Relaxed structures from a DFT study of Si at the coincidence interface of Cu(111) with bcc Ta(110)

They can include metastable forms and reference structures, such as a clean host or a free molecule. Learned potentials proposed many of the starting structures, and made any amorphous part.

A periodic cell (Cu97SiTa40), relaxed in r2SCAN with the first 24 atoms held:
138
Lattice="7.5846 4.379 0 -2.5282 8.7579 0 0.9129 1.7468 23.9855" pbc="T T T"
Ta 0.338 3.872 20.048
Ta 3.619 4.77 20.002
Ta 6.896 5.652 20.015
Ta 4.634 7.392 20.05
Ta -0.975 8.268 20.037
Ta 0.043 10.903 19.997
Ta 3.338 11.817 20.033
Ta 1.357 6.507 20.109
Ta 2.33 9.189 20.098
Ta 5.619 10.016 20.083
Cu 1.108 2.26 22.237
Cu 2.27 4.449 22.222
Cu 5.094 4.63 22.236
Cu 1.385 11.192 22.22
Cu 3.554 6.615 22.31
Cu 6.22 6.824 22.319
Cu 0.084 9.008 22.298
Cu 5.026 13.202 22.303
Cu 4.904 8.844 22.408
Cu 3.815 10.988 22.425
Cu 6.289 11.154 22.401
Cu 7.389 9.021 22.455
Cu 1.112 6.769 22.619
Cu 2.482 8.844 22.604
Cu 2.826 2.091 0.336
Cu 0.268 2.046 0.413
Cu 4.081 4.25 0.404
Cu 6.607 4.239 0.393
Cu -0.952 8.673 0.373
Cu 2.824 10.815 0.417
Cu 1.54 4.212 0.501
Cu 5.329 6.421 0.507
Cu 1.551 8.65 0.508
Cu 4.093 8.602 0.515
Cu 5.37 10.841 0.453
Cu -1.012 4.242 0.595
Cu 2.822 6.385 0.555
Cu 0.265 6.462 0.603
Cu 1.59 1.347 2.463
Cu 2.851 3.519 2.498
Cu 5.376 3.524 2.485
Cu 6.639 5.705 2.508
Cu 1.57 10.104 2.51
Cu 4.088 10.088 2.523
Cu 5.375 12.292 2.486
Cu 0.3 3.506 2.558
Cu -0.993 5.707 2.606
Cu 1.549 5.692 2.591
Cu 4.096 5.693 2.558
Cu 0.287 7.917 2.572
Cu 2.809 7.886 2.572
Cu 5.332 7.879 2.597
Cu 0.342 0.605 4.548
Cu 1.599 2.793 4.563
Cu 4.128 2.794 4.566
Cu 0.289 4.97 4.639
Cu 2.841 4.973 4.6
Cu 5.388 4.983 4.569
Cu -0.966 7.163 4.635
Cu 1.552 7.152 4.647
Cu 4.079 7.156 4.642
Cu 6.63 7.166 4.605
Cu 2.836 9.344 4.605
Cu 5.338 9.343 4.65
Cu 0.32 9.364 4.593
Cu 4.12 11.542 4.564
Cu 0.346 2.069 6.601
Cu 2.873 2.064 6.631
Cu 6.673 4.245 6.59
Cu 1.584 4.257 6.642
Cu 4.134 4.261 6.617
Cu 2.872 10.787 6.633
Cu 0.299 6.422 6.737
Cu 2.827 6.423 6.711
Cu 5.377 6.448 6.655
Cu -0.933 8.622 6.668
Cu 1.585 8.604 6.688
Cu 4.092 8.6 6.747
Cu 6.622 8.626 6.708
Cu 5.364 10.793 6.715
Cu 2.868 3.57 8.643
Cu 6.691 5.711 8.608
Cu 2.896 12.243 8.595
Cu 0.365 3.515 8.689
Cu 4.146 5.74 8.72
Cu -0.936 10.112 8.679
Cu 1.607 10.058 8.689
Cu 5.367 12.268 8.725
Cu -0.942 5.71 8.834
Cu 1.593 5.685 8.815
Cu 0.328 7.898 8.778
Cu 5.417 7.901 8.815
Cu 4.109 10.02 8.839
Cu 2.836 7.843 8.86
Cu 5.496 4.906 10.58
Cu 1.592 11.614 10.572
Cu 0.23 9.487 10.749
Cu 1.697 2.894 10.78
Cu 6.8 7.026 10.75
Cu 5.371 13.677 10.777
Cu 0.322 4.882 10.887
Cu 3.055 5.108 10.906
Cu -0.972 7.256 10.867
Cu 3.995 11.408 10.888
Cu 1.485 7.071 10.959
Cu 4.334 7.3 10.994
Cu 2.636 9.264 10.971
Si 5.497 9.465 10.969
Ta 0.95 1.723 13.098
Ta 1.921 4.338 13.143
Ta 5.201 5.23 13.077
Ta 6.226 7.868 13.135
Ta 0.707 8.685 13.146
Ta 1.697 11.317 13.082
Ta 5.007 12.252 13.142
Ta -0.34 6.096 13.176
Ta 2.937 6.952 13.201
Ta 3.986 9.589 13.182
Ta 0.305 3.902 15.435
Ta 3.595 4.763 15.409
Ta 6.883 5.66 15.39
Ta -0.956 8.277 15.435
Ta 0.059 10.897 15.396
Ta 3.342 11.791 15.413
Ta 1.318 6.526 15.477
Ta 4.603 7.396 15.459
Ta 2.341 9.157 15.468
Ta 5.607 10.034 15.473
Ta 0.95 1.709 17.718
Ta 1.959 4.34 17.735
Ta 5.24 5.214 17.718
Ta 1.699 11.342 17.72
Ta 4.994 12.223 17.747
Ta -0.318 6.08 17.797
Ta 2.963 6.972 17.783
Ta 6.252 7.836 17.759
Ta 0.694 8.712 17.771
Ta 3.976 9.601 17.79

A periodic cell (Cu97SiTa40), relaxed in r2SCAN with the first 24 atoms held:
138
Lattice="7.5846 4.379 0 -2.5282 8.7579 0 0.9129 1.7468 23.9855" pbc="T T T"
Ta 0.338 3.872 20.048
Ta 3.619 4.77 20.002
Ta 6.896 5.652 20.015
Ta 4.634 7.392 20.05
Ta -0.975 8.268 20.037
Ta 0.043 10.903 19.997
Ta 3.338 11.817 20.033
Ta 1.357 6.507 20.109
Ta 2.33 9.189 20.098
Ta 5.619 10.016 20.083
Cu 1.108 2.26 22.237
Cu 2.27 4.449 22.222
Cu 5.094 4.63 22.236
Cu 1.385 11.192 22.22
Cu 3.554 6.615 22.31
Cu 6.22 6.824 22.319
Cu 0.084 9.008 22.298
Cu 5.026 13.202 22.303
Cu 4.904 8.844 22.408
Cu 3.815 10.988 22.425
Cu 6.289 11.154 22.401
Cu 7.389 9.021 22.455
Cu 1.112 6.769 22.619
Cu 2.482 8.844 22.604
Cu 2.82 2.108 0.334
Cu 0.262 2.063 0.414
Cu 4.075 4.266 0.402
Cu 6.6 4.256 0.393
Cu -0.959 8.69 0.372
Cu 2.817 10.831 0.418
Cu 1.534 4.231 0.503
Cu 5.322 6.439 0.508
Cu 4.087 8.621 0.516
Cu 1.544 8.667 0.505
Cu 5.362 10.858 0.454
Cu -1.018 4.259 0.594
Cu 2.817 6.404 0.559
Cu 0.256 6.479 0.6
Cu 1.577 1.378 2.465
Cu 2.839 3.551 2.497
Cu 5.364 3.554 2.486
Cu 6.627 5.736 2.51
Cu 1.555 10.134 2.511
Cu 4.073 10.119 2.53
Cu 5.36 12.323 2.489
Cu 0.29 3.538 2.557
Cu -1.007 5.739 2.603
Cu 1.537 5.726 2.588
Cu 4.088 5.722 2.56
Cu 0.272 7.948 2.57
Cu 2.796 7.921 2.571
Cu 5.321 7.914 2.594
Cu 0.322 0.648 4.554
Cu 1.583 2.837 4.562
Cu 4.107 2.836 4.565
Cu 0.272 5.019 4.632
Cu 2.824 5.02 4.595
Cu 5.375 5.023 4.576
Cu -0.988 7.209 4.635
Cu 1.533 7.204 4.642
Cu 4.064 7.202 4.629
Cu 6.615 7.213 4.599
Cu 0.298 9.405 4.599
Cu 2.81 9.389 4.616
Cu 4.1 11.587 4.572
Cu 5.319 9.391 4.653
Cu 0.323 2.129 6.598
Cu 2.846 2.118 6.634
Cu 1.56 4.316 6.631
Cu 4.109 4.315 6.613
Cu 6.654 4.293 6.612
Cu 5.358 6.508 6.641
Cu 2.841 10.849 6.641
Cu 0.274 6.49 6.729
Cu 2.806 6.491 6.688
Cu -0.964 8.674 6.687
Cu 1.551 8.664 6.714
Cu 4.064 8.659 6.736
Cu 6.6 8.69 6.698
Cu 5.338 10.852 6.728
Cu 2.829 3.633 8.639
Cu 5.385 3.56 8.614
Cu 6.665 5.773 8.599
Cu 1.552 1.43 8.682
Cu 0.322 3.602 8.679
Cu 4.111 5.816 8.678
Cu 1.57 10.145 8.712
Cu -0.952 5.784 8.837
Cu 1.582 5.763 8.769
Cu 0.287 7.973 8.813
Cu 5.383 7.98 8.792
Cu 4.062 10.091 8.835
Cu 5.341 12.295 8.785
Cu 2.818 7.924 8.866
Cu 4.044 2.982 10.61
Cu 5.421 5.048 10.554
Cu 6.762 7.129 10.712
Cu 1.634 2.92 10.768
Cu 0.213 9.568 10.774
Cu 5.307 13.72 10.799
Cu 0.359 4.936 10.86
Cu 2.976 5.204 10.855
Cu 1.446 7.164 10.942
Si -0.959 7.366 10.915
Cu 3.898 11.535 10.905
Cu 4.297 7.366 10.98
Cu 2.645 9.352 10.972
Cu 5.48 9.573 10.987
Ta 0.958 1.715 13.103
Ta 1.969 4.31 13.126
Ta 5.221 5.191 13.071
Ta 6.225 7.826 13.13
Ta 0.694 8.657 13.147
Ta 1.732 11.27 13.095
Ta 5.038 12.187 13.143
Ta -0.317 6.05 13.174
Ta 2.951 6.928 13.185
Ta 3.994 9.546 13.209
Ta 0.324 3.878 15.424
Ta 3.613 4.739 15.404
Ta 6.89 5.637 15.387
Ta -0.952 8.256 15.442
Ta 0.071 10.874 15.397
Ta 3.362 11.761 15.42
Ta 1.332 6.499 15.475
Ta 4.609 7.367 15.455
Ta 2.341 9.128 15.469
Ta 5.626 10 15.477
Ta 0.955 1.699 17.717
Ta 1.967 4.33 17.734
Ta 5.246 5.203 17.714
Ta 1.704 11.331 17.724
Ta 4.998 12.211 17.746
Ta -0.311 6.068 17.796
Ta 2.967 6.961 17.782
Ta 6.257 7.825 17.759
Ta 0.696 8.699 17.773
Ta 3.98 9.588 17.793

A periodic cell (Cu97SiTa40), relaxed in r2SCAN with the first 24 atoms held:
138
Lattice="7.5846 4.379 0 -2.5282 8.7579 0 0.9129 1.7468 23.9855" pbc="T T T"
Ta 0.338 3.872 20.048
Ta 3.619 4.77 20.002
Ta 6.896 5.652 20.015
Ta 4.634 7.392 20.05
Ta -0.975 8.268 20.037
Ta 0.043 10.903 19.997
Ta 3.338 11.817 20.033
Ta 1.357 6.507 20.109
Ta 2.33 9.189 20.098
Ta 5.619 10.016 20.083
Cu 1.108 2.26 22.237
Cu 2.27 4.449 22.222
Cu 5.094 4.63 22.236
Cu 1.385 11.192 22.22
Cu 3.554 6.615 22.31
Cu 6.22 6.824 22.319
Cu 0.084 9.008 22.298
Cu 5.026 13.202 22.303
Cu 4.904 8.844 22.408
Cu 3.815 10.988 22.425
Cu 6.289 11.154 22.401
Cu 7.389 9.021 22.455
Cu 1.112 6.769 22.619
Cu 2.482 8.844 22.604
Cu 2.819 2.092 0.338
Cu 0.261 2.046 0.414
Cu 6.6 4.24 0.394
Cu 4.074 4.25 0.401
Cu -0.96 8.674 0.375
Cu 2.818 10.816 0.418
Cu 1.534 4.214 0.501
Cu 5.323 6.422 0.507
Cu 4.087 8.605 0.515
Cu 1.543 8.651 0.507
Cu 5.362 10.842 0.455
Cu -1.019 4.244 0.593
Cu 2.816 6.388 0.556
Cu 0.257 6.464 0.602
Cu 1.576 1.349 2.469
Cu 2.837 3.523 2.499
Cu 5.361 3.527 2.483
Cu 6.627 5.707 2.51
Cu 1.555 10.105 2.509
Cu 4.073 10.09 2.528
Cu 5.36 12.295 2.49
Cu 0.29 3.508 2.554
Cu -1.008 5.711 2.603
Cu 1.536 5.695 2.587
Cu 4.084 5.694 2.558
Cu 0.272 7.92 2.573
Cu 2.796 7.891 2.569
Cu 5.32 7.882 2.596
Cu 0.323 0.607 4.558
Cu 1.579 2.799 4.568
Cu 4.105 2.795 4.561
Cu 0.27 4.977 4.63
Cu 2.819 4.98 4.6
Cu 5.37 4.984 4.569
Cu -0.988 7.168 4.638
Cu 1.534 7.16 4.639
Cu 4.059 7.16 4.637
Cu 6.616 7.169 4.598
Cu 2.811 9.346 4.609
Cu 0.298 9.366 4.601
Cu 4.096 11.547 4.565
Cu 5.316 9.347 4.651
Cu 0.322 2.074 6.606
Cu 2.842 2.068 6.636
Cu 6.647 4.246 6.601
Cu 1.552 4.27 6.644
Cu 4.105 4.26 6.606
Cu 5.358 6.453 6.638
Cu 2.837 10.794 6.63
Cu 0.275 6.435 6.723
Cu 2.8 6.435 6.709
Cu -0.96 8.62 6.69
Cu 1.556 8.606 6.703
Cu 4.059 8.604 6.747
Cu 6.597 8.631 6.689
Cu 5.327 10.799 6.713
Cu 2.819 3.582 8.638
Cu 6.663 5.709 8.608
Cu 2.86 12.247 8.599
Cu 1.55 1.353 8.687
Cu 0.312 3.535 8.69
Cu 4.128 5.732 8.673
Cu 1.569 10.08 8.695
Cu -0.981 5.712 8.791
Cu 1.556 5.716 8.812
Cu 0.31 7.907 8.811
Cu 5.382 7.904 8.79
Cu 4.059 10.033 8.839
Cu 5.335 12.243 8.76
Cu 2.824 7.854 8.889
Cu 4.05 2.881 10.581
Cu 5.425 4.931 10.563
Cu 6.761 7.049 10.736
Cu 1.639 2.899 10.769
Cu 0.186 9.526 10.767
Cu 5.31 13.671 10.791
Cu 0.31 4.893 10.867
Cu 2.99 5.147 10.868
Cu -0.967 7.266 10.893
Cu 5.434 9.457 10.944
Cu 3.922 11.445 10.911
Si 1.439 7.044 10.98
Cu 4.325 7.264 10.978
Cu 2.613 9.23 10.997
Ta 0.946 1.716 13.098
Ta 1.939 4.326 13.124
Ta 5.242 5.234 13.071
Ta 6.24 7.867 13.135
Ta 0.711 8.673 13.141
Ta 1.732 11.312 13.08
Ta -0.314 6.074 13.185
Ta 2.965 6.97 13.186
Ta 4.01 9.6 13.201
Ta 5.021 12.225 13.153
Ta 0.322 3.899 15.427
Ta 3.611 4.761 15.399
Ta 6.891 5.656 15.394
Ta -0.942 8.273 15.441
Ta 0.069 10.895 15.387
Ta 3.355 11.787 15.417
Ta 1.341 6.52 15.479
Ta 4.611 7.395 15.458
Ta 2.344 9.157 15.467
Ta 5.625 10.026 15.479
Ta 0.955 1.708 17.715
Ta 1.966 4.339 17.732
Ta 5.245 5.211 17.715
Ta 1.703 11.34 17.72
Ta 4.999 12.222 17.75
Ta -0.31 6.078 17.798
Ta 2.97 6.971 17.782
Ta 6.258 7.833 17.759
Ta 0.699 8.709 17.772
Ta 3.98 9.599 17.793

A periodic cell (Cu97SiTa40), relaxed in r2SCAN with the first 24 atoms held:
138
Lattice="7.5846 4.379 0 -2.5282 8.7579 0 0.9129 1.7468 23.9855" pbc="T T T"
Ta 0.338 3.872 20.048
Ta 3.619 4.77 20.002
Ta 6.896 5.652 20.015
Ta 4.634 7.392 20.05
Ta -0.975 8.268 20.037
Ta 0.043 10.903 19.997
Ta 3.338 11.817 20.033
Ta 1.357 6.507 20.109
Ta 2.33 9.189 20.098
Ta 5.619 10.016 20.083
Cu 1.108 2.26 22.237
Cu 2.27 4.449 22.222
Cu 5.094 4.63 22.236
Cu 1.385 11.192 22.22
Cu 3.554 6.615 22.31
Cu 6.22 6.824 22.319
Cu 0.084 9.008 22.298
Cu 5.026 13.202 22.303
Cu 4.904 8.844 22.408
Cu 3.815 10.988 22.425
Cu 6.289 11.154 22.401
Cu 7.389 9.021 22.455
Cu 1.112 6.769 22.619
Cu 2.482 8.844 22.604
Cu 2.834 2.082 0.338
Cu 0.276 2.036 0.412
Cu 4.09 4.24 0.402
Cu 6.615 4.23 0.392
Cu -0.944 8.663 0.374
Cu 2.833 10.806 0.417
Cu 1.547 4.202 0.499
Cu 5.337 6.411 0.508
Cu 1.56 8.641 0.509
Cu 4.103 8.592 0.512
Cu 5.379 10.832 0.453
Cu -1.002 4.232 0.597
Cu 2.828 6.374 0.554
Cu 0.273 6.451 0.606
Cu 1.606 1.329 2.463
Cu 2.864 3.504 2.495
Cu 5.391 3.507 2.481
Cu 6.654 5.688 2.508
Cu 1.586 10.087 2.509
Cu 4.105 10.069 2.522
Cu 5.391 12.276 2.484
Cu 0.316 3.487 2.559
Cu -0.978 5.689 2.608
Cu 1.562 5.672 2.594
Cu 4.11 5.673 2.559
Cu 0.305 7.899 2.575
Cu 2.826 7.868 2.568
Cu 5.347 7.86 2.599
Cu 0.366 0.582 4.547
Cu 1.623 2.767 4.562
Cu 4.148 2.773 4.557
Cu 0.308 4.94 4.646
Cu 2.858 4.949 4.607
Cu 5.408 4.958 4.568
Cu -0.942 7.141 4.633
Cu 1.581 7.127 4.644
Cu 4.101 7.127 4.643
Cu 6.651 7.139 4.609
Cu 0.347 9.338 4.596
Cu 2.859 9.316 4.6
Cu 4.143 11.518 4.556
Cu 5.362 9.316 4.653
Cu 0.378 2.041 6.603
Cu 2.903 2.034 6.63
Cu 4.157 4.229 6.613
Cu 6.705 4.214 6.582
Cu 2.896 10.759 6.612
Cu 1.605 4.22 6.654
Cu 0.333 6.391 6.72
Cu 2.86 6.389 6.729
Cu 5.404 6.411 6.664
Cu -0.9 8.592 6.672
Cu 1.621 8.564 6.691
Cu 4.12 8.563 6.743
Cu 6.644 8.585 6.723
Cu 5.394 10.765 6.702
Cu 6.746 5.663 8.604
Cu 2.929 12.217 8.575
Cu 0.375 3.477 8.722
Cu 2.895 3.532 8.652
Cu 4.189 5.679 8.733
Cu 1.648 10.011 8.673
Cu -0.892 10.083 8.677
Cu 5.407 12.218 8.729
Cu 1.615 5.642 8.817
Cu -0.9 5.67 8.804
Cu 0.366 7.849 8.779
Cu 5.424 7.852 8.837
Cu 4.134 10.014 8.79
Cu 2.891 7.797 8.889
Cu 5.581 4.839 10.589
Cu 1.65 11.559 10.551
Cu 0.312 9.431 10.725
Cu 1.758 2.844 10.804
Cu 6.801 7.004 10.785
Cu 5.456 13.672 10.765
Cu 0.372 4.83 10.895
Cu 3.121 5.078 10.93
Cu -0.975 7.206 10.858
Cu 5.484 9.372 10.933
Cu 4.038 11.381 10.864
Cu 1.461 7.018 10.976
Si 4.386 7.211 11.013
Cu 2.72 9.181 10.968
Ta 0.93 1.739 13.101
Ta 5.186 5.253 13.069
Ta 0.681 8.695 13.15
Ta 1.675 11.327 13.068
Ta 4.998 12.259 13.133
Ta 1.908 4.356 13.155
Ta -0.335 6.103 13.171
Ta 2.935 6.99 13.193
Ta 6.216 7.886 13.163
Ta 3.996 9.632 13.184
Ta 0.301 3.917 15.443
Ta 3.59 4.778 15.412
Ta 6.87 5.672 15.393
Ta -0.966 8.288 15.438
Ta 0.051 10.909 15.393
Ta 3.332 11.804 15.402
Ta 1.317 6.542 15.479
Ta 4.591 7.415 15.469
Ta 2.33 9.177 15.465
Ta 5.605 10.046 15.468
Ta 0.947 1.714 17.718
Ta 1.957 4.347 17.735
Ta 5.237 5.219 17.718
Ta 1.696 11.347 17.718
Ta 4.988 12.23 17.744
Ta -0.322 6.087 17.797
Ta 2.961 6.98 17.786
Ta 6.249 7.841 17.763
Ta 0.69 8.718 17.77
Ta 3.974 9.608 17.791

A periodic cell (Cu97SiTa40), relaxed in r2SCAN with the first 24 atoms held:
138
Lattice="7.5846 4.379 0 -2.5282 8.7579 0 0.9129 1.7468 23.9855" pbc="T T T"
Ta 0.338 3.872 20.048
Ta 3.619 4.77 20.002
Ta 6.896 5.652 20.015
Ta 4.634 7.392 20.05
Ta -0.975 8.268 20.037
Ta 0.043 10.903 19.997
Ta 3.338 11.817 20.033
Ta 1.357 6.507 20.109
Ta 2.33 9.189 20.098
Ta 5.619 10.016 20.083
Cu 1.108 2.26 22.237
Cu 2.27 4.449 22.222
Cu 5.094 4.63 22.236
Cu 1.385 11.192 22.22
Cu 3.554 6.615 22.31
Cu 6.22 6.824 22.319
Cu 0.084 9.008 22.298
Cu 5.026 13.202 22.303
Cu 4.904 8.844 22.408
Cu 3.815 10.988 22.425
Cu 6.289 11.154 22.401
Cu 7.389 9.021 22.455
Cu 1.112 6.769 22.619
Cu 2.482 8.844 22.604
Cu 2.812 2.102 0.336
Cu 0.255 2.056 0.414
Cu 4.067 4.261 0.403
Cu 6.593 4.25 0.395
Cu -0.968 8.683 0.375
Cu 2.809 10.826 0.416
Cu 1.527 4.224 0.504
Cu 5.315 6.432 0.506
Cu 4.079 8.616 0.515
Cu 1.536 8.662 0.505
Cu 5.354 10.854 0.455
Cu -1.025 4.254 0.593
Cu 2.81 6.399 0.557
Cu 0.249 6.474 0.599
Cu 1.562 1.368 2.468
Cu 2.824 3.541 2.502
Cu 5.347 3.544 2.485
Cu 6.612 5.726 2.509
Cu 1.539 10.126 2.511
Cu 4.058 10.11 2.527
Cu 5.344 12.313 2.493
Cu 0.277 3.526 2.557
Cu -1.022 5.73 2.6
Cu 1.524 5.716 2.584
Cu 4.072 5.714 2.559
Cu 0.256 7.939 2.568
Cu 2.782 7.912 2.568
Cu 5.305 7.903 2.592
Cu 0.298 0.636 4.555
Cu 1.562 2.822 4.572
Cu 4.083 2.823 4.57
Cu 0.253 5.004 4.623
Cu 2.801 5.01 4.599
Cu 5.349 5.009 4.569
Cu -1.011 7.195 4.636
Cu 1.512 7.192 4.636
Cu 4.04 7.192 4.632
Cu 6.594 7.197 4.597
Cu 0.276 9.392 4.602
Cu 2.789 9.377 4.61
Cu 5.295 9.377 4.646
Cu 4.073 11.571 4.574
Cu 0.295 2.11 6.607
Cu 1.531 4.302 6.631
Cu 4.076 4.301 6.614
Cu 6.617 4.279 6.602
Cu 5.327 6.486 6.634
Cu 2.808 10.827 6.648
Cu 2.819 2.095 6.652
Cu 0.248 6.47 6.71
Cu 2.773 6.483 6.699
Cu 1.525 8.649 6.708
Cu 4.033 8.646 6.743
Cu -1 8.658 6.682
Cu 6.576 8.671 6.679
Cu 5.303 10.833 6.723
Cu 5.34 3.544 8.607
Cu 2.781 3.614 8.636
Cu 6.629 5.749 8.601
Cu 1.516 1.382 8.703
Cu 0.291 3.579 8.676
Cu 4.068 5.805 8.681
Cu 1.545 10.117 8.738
Cu -0.988 5.758 8.807
Cu 1.531 5.76 8.777
Cu 0.24 7.94 8.776
Cu 5.366 7.949 8.758
Cu 5.285 12.282 8.771
Cu 2.784 7.931 8.892
Cu 4.048 10.082 8.855
Cu 3.975 2.964 10.605
Cu 5.379 4.995 10.551
Cu 6.694 7.115 10.704
Cu 1.571 2.891 10.764
Cu 0.19 9.529 10.794
Cu 5.256 13.724 10.809
Cu 0.337 4.936 10.852
Cu 2.947 5.179 10.852
Cu 1.434 7.145 10.942
Cu -1.029 7.314 10.894
Cu 3.85 11.468 10.941
Cu 4.248 7.354 10.956
Si 2.583 9.293 11.013
Cu 5.471 9.503 10.966
Ta 0.968 1.689 13.107
Ta 1.957 4.304 13.124
Ta 5.251 5.202 13.066
Ta 6.267 7.843 13.134
Ta 1.75 11.273 13.08
Ta -0.305 6.063 13.169
Ta 2.957 6.927 13.171
Ta 0.721 8.65 13.173
Ta 4.025 9.562 13.197
Ta 5.041 12.204 13.164
Ta 0.333 3.882 15.429
Ta 3.62 4.742 15.393
Ta 6.9 5.639 15.393
Ta 0.082 10.876 15.396
Ta 3.364 11.767 15.422
Ta 1.346 6.502 15.467
Ta 4.624 7.369 15.451
Ta -0.938 8.252 15.453
Ta 2.362 9.132 15.48
Ta 5.634 10.005 15.478
Ta 0.96 1.7 17.718
Ta 1.972 4.33 17.729
Ta 5.247 5.204 17.714
Ta 1.707 11.331 17.723
Ta -0.304 6.069 17.797
Ta 2.973 6.963 17.78
Ta 6.264 7.825 17.758
Ta 0.703 8.702 17.776
Ta 3.987 9.59 17.795
Ta 5.002 12.212 17.75

A periodic cell (Cu97SiTa40), relaxed in r2SCAN with the first 24 atoms held:
138
Lattice="7.5846 4.379 0 -2.5282 8.7579 0 0.9129 1.7468 23.9855" pbc="T T T"
Ta 0.338 3.872 20.048
Ta 3.619 4.77 20.002
Ta 6.896 5.652 20.015
Ta 4.634 7.392 20.05
Ta -0.975 8.268 20.037
Ta 0.043 10.903 19.997
Ta 3.338 11.817 20.033
Ta 1.357 6.507 20.109
Ta 2.33 9.189 20.098
Ta 5.619 10.016 20.083
Cu 1.108 2.26 22.237
Cu 2.27 4.449 22.222
Cu 5.094 4.63 22.236
Cu 1.385 11.192 22.22
Cu 3.554 6.615 22.31
Cu 6.22 6.824 22.319
Cu 0.084 9.008 22.298
Cu 5.026 13.202 22.303
Cu 4.904 8.844 22.408
Cu 3.815 10.988 22.425
Cu 6.289 11.154 22.401
Cu 7.389 9.021 22.455
Cu 1.112 6.769 22.619
Cu 2.482 8.844 22.604
Cu 2.826 2.077 0.336
Cu 0.269 2.031 0.411
Cu 4.082 4.235 0.403
Cu 6.608 4.225 0.394
Cu -0.952 8.659 0.376
Cu 2.825 10.801 0.417
Cu 1.539 4.197 0.499
Cu 5.329 6.407 0.507
Cu 1.553 8.637 0.509
Cu 4.094 8.587 0.513
Cu 5.371 10.828 0.455
Cu -1.011 4.228 0.595
Cu 0.265 6.447 0.604
Cu 2.823 6.369 0.552
Cu 1.59 1.321 2.466
Cu 2.849 3.494 2.497
Cu 5.378 3.499 2.483
Cu 6.641 5.679 2.506
Cu 1.57 10.079 2.507
Cu 4.091 10.062 2.522
Cu 5.376 12.267 2.49
Cu 0.301 3.479 2.555
Cu -0.992 5.681 2.608
Cu 1.55 5.664 2.589
Cu 4.097 5.664 2.56
Cu 0.289 7.89 2.571
Cu 2.812 7.859 2.569
Cu 5.332 7.852 2.597
Cu 0.344 0.572 4.555
Cu 1.597 2.758 4.566
Cu 4.127 2.759 4.558
Cu 0.292 4.93 4.636
Cu 2.837 4.936 4.606
Cu 5.393 4.944 4.567
Cu -0.962 7.126 4.638
Cu 1.557 7.113 4.643
Cu 4.079 7.115 4.645
Cu 6.631 7.127 4.604
Cu 0.323 9.324 4.589
Cu 2.835 9.307 4.596
Cu 4.123 11.505 4.563
Cu 5.339 9.305 4.652
Cu 0.343 2.029 6.615
Cu 2.872 2.012 6.617
Cu 4.137 4.214 6.608
Cu 6.678 4.196 6.594
Cu 2.87 10.743 6.619
Cu 1.579 4.208 6.659
Cu 0.308 6.371 6.729
Cu 2.827 6.371 6.731
Cu 5.378 6.395 6.653
Cu 1.587 8.55 6.679
Cu -0.931 8.574 6.672
Cu 4.084 8.55 6.735
Cu 6.624 8.576 6.702
Cu 5.369 10.743 6.717
Cu 2.887 3.492 8.624
Cu 6.687 5.647 8.619
Cu 2.9 12.186 8.586
Cu 0.34 3.475 8.726
Cu 4.154 5.664 8.726
Cu 1.613 9.988 8.665
Cu -0.941 10.065 8.674
Cu 5.371 12.195 8.736
Cu -0.916 5.655 8.825
Cu 0.334 7.844 8.771
Cu 5.392 7.837 8.78
Cu 4.105 9.969 8.82
Cu 1.598 5.619 8.852
Cu 2.843 7.782 8.881
Cu 1.604 11.503 10.548
Cu 5.508 4.81 10.6
Cu 0.238 9.424 10.723
Cu 1.703 2.859 10.783
Cu 6.758 6.983 10.76
Cu 5.384 13.659 10.771
Si 0.312 4.785 10.922
Cu 3.091 5.011 10.914
Cu -0.992 7.228 10.867
Cu 5.488 9.366 10.94
Cu 4.013 11.361 10.871
Cu 1.455 6.957 10.996
Cu 4.302 7.186 10.965
Cu 2.663 9.18 10.98
Ta 0.942 1.729 13.095
Ta 1.911 4.383 13.143
Ta 5.21 5.276 13.086
Ta 6.242 7.887 13.148
Ta 0.717 8.719 13.136
Ta 1.711 11.359 13.069
Ta 4.983 12.264 13.137
Ta -0.337 6.118 13.177
Ta 2.958 7.006 13.208
Ta 3.994 9.627 13.188
Ta 0.315 3.922 15.44
Ta 3.591 4.789 15.413
Ta 6.882 5.681 15.394
Ta -0.959 8.3 15.429
Ta 0.062 10.919 15.385
Ta 3.338 11.811 15.411
Ta 1.319 6.554 15.48
Ta 4.605 7.422 15.463
Ta 2.339 9.184 15.463
Ta 5.613 10.055 15.474
Ta 0.952 1.717 17.717
Ta 1.961 4.35 17.735
Ta 5.24 5.222 17.72
Ta 1.698 11.35 17.717
Ta 4.991 12.232 17.747
Ta -0.317 6.09 17.797
Ta 2.964 6.983 17.786
Ta 6.255 7.845 17.761
Ta 0.694 8.72 17.769
Ta 3.977 9.612 17.793
